Relaxed structures from a DFT study of La in place of Hf at the 180° domain wall on (010) in polar orthorhombic (Pca21) HfO2

They can include metastable forms and reference structures, such as a clean host or a free molecule. Learned potentials proposed many of the starting structures, and made any amorphous part.

The defect with the wall at one place (Hf55LaO112, charge -1), relaxed in r2SCAN+rVV10:
168
Lattice="5.0433 5.2312 0 -5.0433 5.2312 0 -0.0003 0.0004 35.0607" pbc="T T T"
O -1.295 1.37 0.266
O -3.817 6.472 0.266
O 1.226 6.472 0.265
O -1.295 6.602 0.265
Hf 0.011 2.794 1.166
Hf -2.51 5.049 1.166
Hf 2.533 5.049 1.166
Hf 0.011 8.025 1.166
O -3.152 3.277 2.132
O 1.892 3.277 2.132
O -0.63 4.565 2.132
O -0.63 9.796 2.132
O -0.612 1.949 2.907
O -3.134 5.893 2.908
O 1.909 5.893 2.907
O -0.612 7.18 2.908
Hf 0.041 0.174 3.85
Hf 0.041 5.405 3.85
Hf -2.481 7.668 3.85
Hf 2.563 7.668 3.85
O -1.223 3.852 4.796
O -3.744 3.99 4.796
O 1.299 3.99 4.796
O -1.223 9.084 4.796
O 1.302 1.375 5.229
O -1.22 6.468 5.229
O 3.823 6.468 5.229
O 1.302 6.606 5.229
Hf 0.044 2.79 6.165
Hf -2.478 5.053 6.165
Hf 2.566 5.053 6.165
Hf 0.044 8.021 6.165
O -3.126 3.278 7.117
O 1.917 3.278 7.117
O -0.605 4.565 7.117
O -0.605 9.796 7.117
O -0.613 1.951 7.893
O -3.134 5.892 7.893
O 1.909 5.892 7.893
O -0.613 7.182 7.893
Hf 0.031 0.178 8.848
Hf 0.031 5.409 8.848
Hf -2.491 7.665 8.849
Hf 2.553 7.665 8.848
O 1.251 3.859 9.76
O -1.271 3.984 9.76
O 3.772 3.984 9.759
O 1.251 9.09 9.759
O 1.282 1.366 10.219
O -1.239 6.477 10.218
O 3.804 6.477 10.219
O 1.282 6.597 10.218
Hf -0.017 2.794 11.147
Hf -2.538 5.049 11.147
Hf 2.505 5.049 11.147
Hf -0.017 8.025 11.147
O -1.894 3.275 12.087
O 3.149 3.275 12.085
O 0.629 4.567 12.088
O 0.627 9.799 12.085
O 0.626 1.946 12.861
O -1.895 5.898 12.86
O 3.151 5.897 12.86
O 0.628 7.176 12.86
Hf -0.024 0.172 13.83
Hf -0.024 5.404 13.831
Hf -2.545 7.671 13.83
Hf 2.498 7.668 13.83
O 1.235 3.848 14.759
O -1.287 3.995 14.756
O 3.755 3.995 14.751
O 1.236 9.078 14.75
O -1.274 1.377 15.184
O -3.794 6.465 15.178
O 1.25 6.459 15.177
O -1.274 6.61 15.179
Hf -0.017 2.785 16.148
Hf -2.545 5.055 16.15
Hf -0.017 8.021 16.148
Hf 2.508 5.054 16.153
O -1.867 3.288 17.088
O 0.663 4.543 17.104
O -1.866 8.516 17.089
O 0.637 9.797 17.073
O 0.663 1.929 17.836
O -1.842 5.914 17.832
O 3.195 5.894 17.848
O 0.685 7.144 17.814
Hf 0.002 5.414 18.823
Hf -2.529 7.675 18.832
Hf 2.542 7.663 18.826
Hf 0.013 0.157 18.85
O 1.283 9.075 19.633
O -1.251 3.984 19.741
O 1.264 3.865 19.768
O 3.778 3.974 19.77
O -1.252 1.359 20.218
O -3.757 6.483 20.157
O 1.262 6.496 20.179
O -1.256 6.617 20.173
Hf -2.477 5.053 21.135
Hf 0.009 8.026 21.134
Hf -0.008 2.812 21.158
Hf 2.478 5.06 21.16
O -4.292 4.545 21.853
O -1.843 3.305 22.149
O 0.579 4.646 22.057
O 3.272 3.405 22.211
O 0.762 2.09 22.814
O -1.912 5.925 22.887
O 2.881 5.976 22.874
O 0.542 7.292 22.955
La -0.044 0.071 23.786
Hf -0.03 5.416 23.861
Hf -2.538 7.683 23.907
Hf 2.466 7.691 23.905
O 1.194 3.887 24.814
O -1.295 4.016 24.843
O 3.652 3.883 25.002
O 1.287 8.968 25.029
O -1.38 1.442 25.336
O 1.191 6.433 25.265
O -1.279 6.563 25.269
O 1.293 1.351 25.381
Hf -0.038 2.793 26.21
Hf -2.558 5.062 26.241
Hf 2.454 5.065 26.243
Hf -0.066 7.973 26.268
O 0.642 4.546 27.227
O 0.626 9.787 27.241
O -1.85 3.337 27.27
O 3.165 3.313 27.307
O 0.6 1.951 27.992
O -1.881 5.923 27.971
O 3.136 5.914 27.978
O 0.647 7.154 27.98
Hf -0.065 0.175 28.912
Hf -0.054 5.397 28.924
Hf -2.592 7.67 28.936
Hf 2.481 7.681 28.919
O 1.209 3.853 29.904
O -1.306 4.005 29.913
O 3.735 4.005 29.918
O 1.215 9.077 29.897
O -1.331 1.39 30.326
O -3.855 6.456 30.331
O 1.193 6.462 30.325
O -1.326 6.612 30.322
Hf -0.06 2.787 31.249
Hf -2.583 5.056 31.247
Hf 2.463 5.061 31.247
Hf -0.058 8.02 31.242
O -1.923 3.285 32.227
O 3.118 3.283 32.226
O 0.599 4.557 32.227
O 0.601 9.786 32.228
O 0.599 1.952 32.999
O -1.922 5.89 32.998
O 3.124 5.891 32.998
O 0.6 7.184 32.996
Hf -0.042 0.179 33.93
Hf -0.043 5.411 33.929
Hf -2.564 7.665 33.929
Hf 2.478 7.664 33.93
O -1.264 3.863 34.867
O -3.786 3.98 34.867
O 1.257 3.981 34.867
O -1.264 9.094 34.867

The defect with the wall at one place (Hf55LaO112, charge -1), relaxed in r2SCAN+rVV10:
168
Lattice="5.0433 5.2312 0 -5.0433 5.2312 0 -0.0003 0.0004 35.0607" pbc="T T T"
O 1.181 1.244 0.209
O 1.181 6.475 0.209
O -1.341 6.594 0.209
O 3.702 6.595 0.209
Hf -0.042 2.792 1.138
Hf -2.564 5.046 1.138
Hf 2.48 5.047 1.138
Hf -0.042 8.023 1.138
O 1.834 3.273 2.077
O -0.689 4.564 2.078
O 4.357 4.566 2.076
O 1.835 8.504 2.076
O -3.21 5.895 2.85
O -0.687 7.174 2.85
O -0.685 1.944 2.851
O 1.835 5.896 2.85
Hf -0.035 0.17 3.821
Hf -0.035 5.401 3.822
Hf -2.557 7.666 3.821
Hf 2.486 7.669 3.821
O -3.814 3.992 4.742
O 1.228 3.992 4.747
O -1.295 9.076 4.741
O -1.294 3.846 4.75
O 1.214 1.375 5.174
O -1.309 6.457 5.168
O 3.735 6.463 5.169
O 1.215 6.608 5.17
Hf -0.042 2.783 6.139
Hf -2.567 5.052 6.144
Hf 2.485 5.053 6.141
Hf -0.042 8.019 6.139
O 1.807 3.286 7.079
O -0.722 4.541 7.095
O 4.347 4.564 7.064
O 1.807 8.514 7.08
O -0.722 1.927 7.827
O -3.255 5.893 7.839
O 1.783 5.912 7.822
O -0.745 7.142 7.805
Hf -0.072 0.155 8.841
Hf -0.062 5.412 8.814
Hf -2.601 7.661 8.817
Hf 2.469 7.673 8.823
O 3.701 3.842 9.625
O 1.191 3.983 9.732
O -1.323 3.862 9.758
O 1.206 9.204 9.762
O 3.697 6.48 10.147
O 1.192 1.357 10.209
O -1.322 6.494 10.17
O 1.196 6.616 10.163
Hf -0.051 2.81 11.149
Hf 2.417 5.052 11.126
Hf -0.069 8.025 11.126
Hf -2.537 5.058 11.151
O 4.229 4.541 11.847
O -0.639 4.644 12.048
O 1.781 3.304 12.141
O 1.71 8.636 12.203
O -0.824 2.087 12.803
O 1.851 5.924 12.878
O -2.941 5.975 12.865
O -0.602 7.29 12.946
La -0.015 0.07 13.776
Hf -0.03 5.414 13.852
Hf -2.525 7.69 13.896
Hf 2.478 7.682 13.898
O -1.254 3.885 14.805
O 1.236 4.015 14.835
O -3.712 3.882 14.993
O -1.346 8.967 15.021
O 1.321 1.441 15.327
O -1.25 6.431 15.256
O 1.22 6.561 15.261
O 3.691 6.58 15.372
Hf -0.022 2.791 16.201
Hf -2.513 5.063 16.234
Hf 2.499 5.061 16.232
Hf 0.007 7.972 16.259
O -0.7 4.545 17.218
O 4.358 4.555 17.231
O 1.791 3.335 17.261
O 1.82 8.542 17.298
O -0.659 1.95 17.984
O -3.194 5.912 17.97
O 1.823 5.921 17.963
O -0.705 7.153 17.972
Hf 0.006 0.173 18.904
Hf -0.005 5.396 18.916
Hf -2.54 7.679 18.91
Hf 2.533 7.668 18.927
O -1.269 3.851 19.895
O -3.794 4.003 19.909
O 1.247 4.003 19.904
O -1.274 9.075 19.888
O 1.271 1.388 20.317
O -1.253 6.46 20.316
O 3.796 6.455 20.323
O 1.266 6.61 20.314
Hf 0.001 2.785 21.24
Hf -2.522 5.06 21.238
Hf 2.524 5.055 21.239
Hf -0.002 8.018 21.233
O 1.864 3.283 22.218
O -0.658 4.556 22.218
O 4.384 4.553 22.218
O 1.867 8.513 22.216
O -0.658 1.951 22.99
O -3.183 5.889 22.989
O 1.864 5.888 22.989
O -0.659 7.182 22.988
Hf -0.017 0.177 23.922
Hf -0.016 5.41 23.92
Hf -2.537 7.662 23.922
Hf 2.505 7.663 23.921
O 1.205 3.861 24.858
O -1.317 3.979 24.858
O 3.727 3.978 24.858
O 1.205 9.092 24.857
O 1.237 1.369 25.317
O -1.285 6.471 25.317
O 3.758 6.47 25.317
O 1.237 6.6 25.317
Hf -0.07 2.792 26.218
Hf -2.591 5.047 26.218
Hf 2.451 5.047 26.218
Hf -0.07 8.024 26.218
O -1.95 3.276 27.184
O 3.093 3.276 27.184
O 0.571 4.564 27.184
O 0.571 9.795 27.184
O 0.554 1.948 27.959
O -1.968 5.892 27.959
O 3.075 5.892 27.959
O 0.554 7.179 27.959
Hf -0.1 0.173 28.901
Hf -0.1 5.404 28.901
Hf -2.621 7.667 28.901
Hf 2.422 7.667 28.902
O 1.164 3.851 29.847
O -1.358 3.989 29.847
O 3.685 3.989 29.847
O 1.164 9.082 29.847
O 1.161 1.235 30.28
O 1.161 6.466 30.28
O -1.361 6.604 30.28
O 3.683 6.604 30.28
Hf -0.103 2.789 31.217
Hf -2.625 5.051 31.216
Hf 2.419 5.051 31.216
Hf -0.103 8.02 31.217
O -1.975 3.277 32.169
O 3.068 3.276 32.168
O 0.546 4.563 32.169
O 0.546 9.794 32.168
O 0.554 1.949 32.944
O -1.967 5.891 32.944
O 3.076 5.891 32.944
O 0.554 7.18 32.944
Hf -0.09 0.177 33.9
Hf -0.09 5.408 33.9
Hf -2.612 7.663 33.9
Hf 2.432 7.663 33.9
O -1.31 3.857 34.811
O -3.831 3.982 34.81
O 1.212 3.982 34.811
O -1.31 9.088 34.811

The defect with the wall at one place (Hf55LaO112, charge -1), relaxed in r2SCAN+rVV10:
168
Lattice="5.0433 5.2312 0 -5.0433 5.2312 0 -0.0003 0.0004 35.0607" pbc="T T T"
O -1.28 1.367 0.24
O -3.801 6.472 0.24
O 1.242 6.472 0.24
O -1.279 6.598 0.24
Hf 0.025 2.793 1.154
Hf -2.496 5.046 1.154
Hf 2.547 5.046 1.154
Hf 0.025 8.024 1.154
O -3.136 3.273 2.106
O 1.907 3.273 2.106
O -0.614 4.565 2.106
O -0.614 9.797 2.106
O -0.603 1.945 2.881
O -3.124 5.894 2.881
O 1.919 5.894 2.882
O -0.603 7.176 2.881
Hf 0.051 0.172 3.837
Hf 0.051 5.403 3.837
Hf -2.47 7.667 3.837
Hf 2.573 7.667 3.837
O -1.208 3.85 4.77
O -3.729 3.989 4.769
O 1.314 3.989 4.77
O -1.208 9.081 4.77
O 1.309 1.372 5.203
O -1.212 6.467 5.203
O 3.831 6.467 5.204
O 1.309 6.603 5.203
Hf 0.056 2.789 6.153
Hf -2.465 5.05 6.153
Hf 2.578 5.05 6.152
Hf 0.057 8.02 6.152
O -3.113 3.273 7.09
O 1.929 3.274 7.092
O -0.592 4.565 7.091
O -0.591 9.797 7.09
O -0.605 1.947 7.869
O -3.128 5.892 7.867
O 1.916 5.892 7.866
O -0.606 7.178 7.867
Hf 0.039 0.175 8.836
Hf 0.039 5.407 8.837
Hf -2.482 7.664 8.836
Hf 2.561 7.662 8.835
O 1.258 3.857 9.737
O -1.265 3.984 9.734
O 3.777 3.985 9.73
O 1.258 9.085 9.729
O 1.289 1.364 10.192
O -1.234 6.476 10.193
O 3.81 6.477 10.197
O 1.289 6.591 10.192
Hf -0.008 2.791 11.133
Hf -2.534 5.047 11.134
Hf 2.518 5.045 11.138
Hf -0.007 8.027 11.133
O 0.617 9.813 12.04
O -1.889 3.268 12.053
O 0.64 4.56 12.069
O -1.888 8.496 12.054
O 0.63 1.944 12.842
O -1.873 5.896 12.837
O 0.653 7.159 12.821
O 3.164 5.877 12.854
Hf 0.007 0.159 13.836
Hf -0.004 5.416 13.81
Hf -2.534 7.671 13.817
Hf 2.535 7.659 13.811
O 1.281 9.081 14.611
O 1.261 3.869 14.746
O -1.253 3.977 14.72
O 3.776 3.967 14.749
O -3.759 6.487 15.145
O -1.254 1.354 15.206
O 1.26 6.5 15.168
O -1.258 6.612 15.16
Hf -0.01 2.811 16.14
Hf -2.479 5.051 16.117
Hf 2.476 5.058 16.142
Hf 0.007 8.025 16.117
O -4.295 4.544 16.833
O 0.576 4.645 17.038
O -1.845 3.304 17.131
O 3.269 3.403 17.192
O 0.758 2.09 17.798
O -1.915 5.922 17.87
O 2.878 5.973 17.858
O 0.539 7.293 17.938
La -0.045 0.07 18.768
Hf -0.032 5.414 18.843
Hf -2.54 7.682 18.889
Hf 2.464 7.689 18.887
O 1.193 3.885 19.797
O -1.296 4.015 19.826
O 3.651 3.882 19.985
O 1.286 8.966 20.012
O 1.189 6.43 20.247
O -1.38 1.44 20.317
O -1.28 6.562 20.25
O 1.292 1.349 20.363
Hf -0.038 2.791 21.193
Hf -2.558 5.061 21.224
Hf 2.453 5.064 21.225
Hf -0.067 7.971 21.251
O 0.645 4.543 22.211
O 0.63 9.784 22.226
O -1.847 3.337 22.254
O 3.169 3.313 22.291
O 0.602 1.948 22.972
O -1.879 5.923 22.951
O 3.138 5.914 22.959
O 0.649 7.151 22.96
Hf -0.066 0.172 23.894
Hf -0.055 5.395 23.906
Hf -2.593 7.669 23.917
Hf 2.48 7.68 23.901
O 1.209 3.846 24.892
O -1.306 4.008 24.901
O 3.735 4.008 24.907
O 1.215 9.07 24.886
O -1.331 1.396 25.305
O -3.856 6.447 25.31
O 1.192 6.452 25.304
O -1.326 6.617 25.301
Hf -0.056 2.782 26.235
Hf -2.579 5.058 26.233
Hf 2.466 5.063 26.233
Hf -0.054 8.015 26.228
O -1.893 3.3 27.234
O 3.148 3.299 27.233
O 0.63 4.538 27.234
O 0.631 9.767 27.234
O 0.62 1.932 27.963
O -1.901 5.907 27.962
O 3.145 5.908 27.962
O 0.621 7.163 27.96
Hf -0.055 0.169 28.915
Hf -0.056 5.402 28.914
Hf -2.577 7.671 28.914
Hf 2.465 7.67 28.915
O 1.213 3.844 29.882
O -1.309 3.995 29.882
O 3.735 3.995 29.882
O 1.213 9.075 29.883
O -1.321 1.38 30.304
O -3.842 6.459 30.304
O 1.201 6.46 30.303
O -1.32 6.611 30.304
Hf -0.055 2.786 31.235
Hf -2.576 5.054 31.235
Hf 2.467 5.054 31.235
Hf -0.055 8.017 31.235
O -1.919 3.281 32.201
O 3.125 3.281 32.201
O 0.603 4.558 32.201
O 0.603 9.79 32.202
O 0.612 1.95 32.973
O -1.91 5.89 32.973
O 3.133 5.89 32.973
O 0.612 7.181 32.973
Hf -0.03 0.177 33.918
Hf -0.03 5.409 33.918
Hf -2.552 7.662 33.918
Hf 2.492 7.662 33.918
O -1.249 3.859 34.841
O -3.77 3.981 34.841
O 1.273 3.981 34.841
O -1.249 9.09 34.841

The defect with the wall at one place (Hf55LaO112, charge -1), relaxed in r2SCAN+rVV10:
168
Lattice="5.0433 5.2312 0 -5.0433 5.2312 0 -0.0003 0.0004 35.0607" pbc="T T T"
O -1.275 1.367 0.24
O -3.797 6.473 0.24
O 1.247 6.473 0.24
O -1.275 6.598 0.24
Hf 0.03 2.793 1.154
Hf -2.492 5.046 1.154
Hf 2.552 5.046 1.154
Hf 0.03 8.024 1.154
O -3.133 3.275 2.108
O 1.91 3.274 2.108
O -0.611 4.564 2.108
O -0.611 9.795 2.108
O -0.598 1.944 2.88
O -3.119 5.895 2.88
O 1.924 5.894 2.88
O -0.597 7.175 2.88
Hf 0.06 0.17 3.838
Hf 0.06 5.401 3.837
Hf -2.462 7.668 3.837
Hf 2.581 7.668 3.837
O -1.198 3.845 4.776
O -3.72 3.993 4.777
O 1.323 3.993 4.776
O -1.198 9.076 4.777
O 1.317 1.378 5.2
O -1.204 6.46 5.2
O 3.839 6.46 5.2
O 1.317 6.609 5.2
Hf 0.062 2.785 6.157
Hf -2.459 5.053 6.157
Hf 2.583 5.053 6.157
Hf 0.062 8.016 6.157
O -3.13 3.289 7.115
O 1.912 3.289 7.116
O -0.608 4.55 7.113
O -0.611 9.779 7.116
O -3.137 5.913 7.849
O -0.616 1.927 7.85
O 1.909 5.911 7.851
O -0.614 7.158 7.852
Hf 0.064 0.169 8.838
Hf 0.065 5.396 8.84
Hf -2.457 7.67 8.84
Hf 2.584 7.671 8.841
O -1.185 3.841 9.761
O -3.713 3.997 9.757
O 1.335 3.994 9.767
O -1.188 9.073 9.772
O 1.32 1.376 10.188
O -1.199 6.462 10.19
O 3.844 6.462 10.193
O 1.321 6.599 10.189
Hf 0.068 2.784 11.162
Hf -2.449 5.048 11.156
Hf 2.598 5.046 11.159
Hf 0.079 8.021 11.159
O -3.067 3.245 12.043
O 1.932 3.276 12.086
O -0.578 4.561 12.089
O -0.577 9.79 12.102
O -0.586 1.932 12.871
O -3.117 5.893 12.85
O 1.917 5.884 12.866
O -0.601 7.168 12.854
Hf 0.041 5.412 13.837
Hf 2.579 7.65 13.82
Hf -2.481 7.668 13.832
Hf 0.059 0.161 13.874
O 1.286 9.059 14.603
O 1.267 3.872 14.748
O -1.252 3.978 14.726
O 3.777 3.962 14.748
O 1.303 1.391 15.169
O -1.233 6.491 15.188
O 3.81 6.471 15.235
O 1.289 6.606 15.196
Hf -0.013 2.813 16.142
Hf -2.485 5.037 16.127
Hf 2.469 5.053 16.149
Hf -0.002 8.028 16.113
O -4.355 4.593 16.775
O 0.539 4.662 17.023
O -1.889 3.287 17.117
O 3.231 3.384 17.177
O 0.713 2.114 17.83
O -1.956 5.906 17.89
O 2.838 5.949 17.887
O 0.511 7.32 17.951
La -0.047 0.066 18.763
Hf -0.039 5.421 18.846
Hf -2.555 7.682 18.893
Hf 2.457 7.682 18.896
O 1.19 3.895 19.799
O -1.297 4.011 19.821
O 3.648 3.879 19.98
O 1.285 8.971 20.013
O -1.38 1.435 20.321
O 1.185 6.437 20.252
O -1.284 6.56 20.253
O 1.288 1.351 20.366
Hf -0.04 2.792 21.192
Hf -2.56 5.062 21.223
Hf 2.453 5.065 21.224
Hf -0.07 7.974 21.251
O 0.642 4.545 22.211
O 0.627 9.786 22.225
O -1.85 3.338 22.251
O 3.165 3.315 22.289
O 0.599 1.951 22.973
O -1.882 5.924 22.951
O 3.134 5.914 22.96
O 0.645 7.154 22.962
Hf -0.068 0.174 23.894
Hf -0.056 5.397 23.906
Hf -2.594 7.671 23.917
Hf 2.479 7.681 23.901
O 1.209 3.848 24.893
O -1.307 4.009 24.9
O 3.734 4.009 24.907
O 1.214 9.072 24.886
O -1.332 1.397 25.305
O -3.856 6.449 25.309
O 1.192 6.454 25.303
O -1.327 6.619 25.301
Hf -0.056 2.783 26.235
Hf -2.579 5.06 26.233
Hf 2.467 5.065 26.234
Hf -0.054 8.016 26.228
O -1.892 3.302 27.233
O 3.149 3.301 27.233
O 0.63 4.54 27.234
O 0.632 9.769 27.234
O 0.621 1.933 27.963
O -1.9 5.908 27.962
O 3.146 5.909 27.962
O 0.622 7.164 27.96
Hf -0.053 0.17 28.915
Hf -0.054 5.403 28.914
Hf -2.575 7.672 28.914
Hf 2.467 7.671 28.915
O 1.215 3.845 29.882
O -1.307 3.996 29.882
O 3.736 3.996 29.882
O 1.215 9.076 29.883
O -1.318 1.381 30.304
O -3.84 6.46 30.304
O 1.203 6.461 30.303
O -1.318 6.612 30.303
Hf -0.052 2.787 31.235
Hf -2.574 5.055 31.235
Hf 2.469 5.054 31.235
Hf -0.052 8.018 31.236
O -1.916 3.282 32.201
O 3.127 3.282 32.201
O 0.606 4.559 32.201
O 0.606 9.79 32.202
O 0.615 1.951 32.973
O -1.906 5.89 32.973
O 3.137 5.89 32.973
O 0.616 7.182 32.973
Hf -0.026 0.178 33.919
Hf -0.026 5.409 33.919
Hf -2.548 7.663 33.919
Hf 2.496 7.662 33.919
O -1.244 3.859 34.842
O -3.766 3.981 34.842
O 1.278 3.981 34.842
O -1.244 9.09 34.842

The defect with the wall at one place (Hf55LaO112, charge -1), relaxed in r2SCAN+rVV10:
168
Lattice="5.0433 5.2312 0 -5.0433 5.2312 0 -0.0003 0.0004 35.0607" pbc="T T T"
O 1.176 1.242 0.235
O 1.176 6.473 0.236
O -1.345 6.598 0.236
O 3.698 6.598 0.236
Hf -0.043 2.792 1.15
Hf -2.565 5.047 1.15
Hf 2.479 5.047 1.15
Hf -0.043 8.024 1.15
O 1.834 3.276 2.104
O -0.688 4.564 2.104
O 4.356 4.564 2.104
O 1.834 8.507 2.104
O -0.678 1.946 2.877
O -3.2 5.894 2.876
O 1.844 5.894 2.877
O -0.678 7.176 2.876
Hf -0.024 0.171 3.833
Hf -0.024 5.403 3.833
Hf -2.546 7.668 3.833
Hf 2.498 7.668 3.833
O -1.285 3.846 4.773
O -3.807 3.994 4.772
O 1.236 3.994 4.773
O -1.285 9.077 4.772
O 1.23 1.38 5.196
O -1.291 6.459 5.196
O 3.752 6.46 5.196
O 1.23 6.611 5.195
Hf -0.028 2.785 6.152
Hf -2.55 5.054 6.152
Hf 2.493 5.054 6.153
Hf -0.028 8.016 6.152
O 1.817 3.292 7.113
O -0.706 4.546 7.113
O 4.339 4.547 7.111
O 1.817 8.523 7.111
O -0.712 1.928 7.846
O -3.237 5.912 7.844
O 1.809 5.913 7.844
O -0.714 7.158 7.844
Hf -0.036 0.167 8.834
Hf -0.035 5.398 8.836
Hf -2.558 7.669 8.835
Hf 2.486 7.672 8.834
O -1.29 3.839 9.77
O -3.81 3.999 9.762
O 1.232 3.999 9.767
O -1.291 9.069 9.761
O 1.218 1.379 10.186
O -1.305 6.453 10.179
O 3.739 6.459 10.18
O 1.218 6.612 10.181
Hf -0.036 2.782 11.156
Hf -2.562 5.053 11.16
Hf 2.491 5.053 11.157
Hf -0.037 8.019 11.155
O 1.815 3.285 12.094
O -0.716 4.542 12.111
O 4.353 4.565 12.081
O 1.812 8.514 12.097
O -0.716 1.926 12.844
O 1.788 5.913 12.838
O -0.741 7.142 12.82
O -3.25 5.893 12.856
Hf -0.055 5.413 13.83
Hf -2.595 7.66 13.833
Hf 2.474 7.673 13.839
Hf -0.065 0.154 13.857
O -1.337 9.075 14.639
O 1.195 3.978 14.737
O -1.319 3.865 14.77
O 1.212 9.2 14.777
O 1.201 1.348 15.229
O -1.312 6.5 15.187
O 3.705 6.486 15.165
O 1.203 6.614 15.181
Hf 2.426 5.045 16.134
Hf -0.06 8.029 16.142
Hf -0.04 2.81 16.162
Hf -2.52 5.056 16.163
O 4.25 4.555 16.854
O -0.609 4.649 17.043
O 1.815 3.285 17.123
O 1.729 8.637 17.217
O -0.792 2.099 17.836
O 1.853 5.907 17.889
O -2.886 5.971 17.894
O -0.579 7.31 17.977
La 0.037 0.066 18.78
Hf -0.056 5.424 18.866
Hf 2.477 7.635 18.904
Hf -2.523 7.711 18.909
O 1.173 3.894 19.792
O -1.316 3.999 19.817
O 3.662 3.885 19.969
O 1.3 8.95 20.024
O -1.274 6.468 20.289
O 1.195 6.51 20.268
O 1.321 1.442 20.357
O 3.688 6.565 20.361
Hf -0.062 2.795 21.188
Hf -2.569 5.048 21.23
Hf 2.446 5.059 21.225
Hf -0.074 7.972 21.25
O -1.884 3.324 22.247
O 0.603 4.556 22.2
O 0.586 9.801 22.206
O 3.131 3.304 22.273
O 0.562 1.953 22.973
O -1.926 5.91 22.97
O 3.083 5.9 22.982
O 0.601 7.165 22.978
Hf -0.1 0.174 23.892
Hf -0.087 5.396 23.906
Hf -2.625 7.669 23.913
Hf 2.446 7.676 23.906
O 1.176 3.849 24.887
O -1.34 4.004 24.898
O 3.701 4.003 24.9
O 1.18 9.077 24.879
O 1.154 1.221 25.307
O 1.16 6.457 25.308
O -1.36 6.616 25.304
O 3.681 6.623 25.308
Hf -0.092 2.784 26.231
Hf -2.616 5.059 26.228
Hf 2.431 5.061 26.229
Hf -0.09 8.017 26.223
O -1.935 3.3 27.229
O 3.107 3.298 27.228
O 0.589 4.541 27.23
O 0.589 9.771 27.228
O 0.574 1.933 27.961
O -1.949 5.907 27.96
O 3.097 5.908 27.96
O 0.573 7.165 27.959
Hf -0.102 0.169 28.911
Hf -0.104 5.402 28.91
Hf -2.624 7.671 28.91
Hf 2.417 7.671 28.91
O 1.162 3.845 29.878
O -1.359 3.996 29.877
O 3.684 3.996 29.878
O 1.162 9.076 29.878
O 1.15 1.23 30.301
O 1.15 6.461 30.3
O -1.371 6.611 30.301
O 3.672 6.611 30.3
Hf -0.108 2.787 31.23
Hf -2.629 5.054 31.23
Hf 2.414 5.054 31.23
Hf -0.108 8.018 31.231
O -1.975 3.281 32.197
O 3.068 3.281 32.197
O 0.546 4.56 32.197
O 0.546 9.791 32.197
O 0.551 1.95 32.969
O -1.97 5.891 32.969
O 3.073 5.891 32.969
O 0.551 7.181 32.969
Hf -0.093 0.177 33.913
Hf -0.093 5.408 33.913
Hf -2.615 7.663 33.913
Hf 2.428 7.663 33.913
O -1.314 3.86 34.837
O -3.836 3.981 34.838
O 1.208 3.981 34.838
O -1.314 9.091 34.837
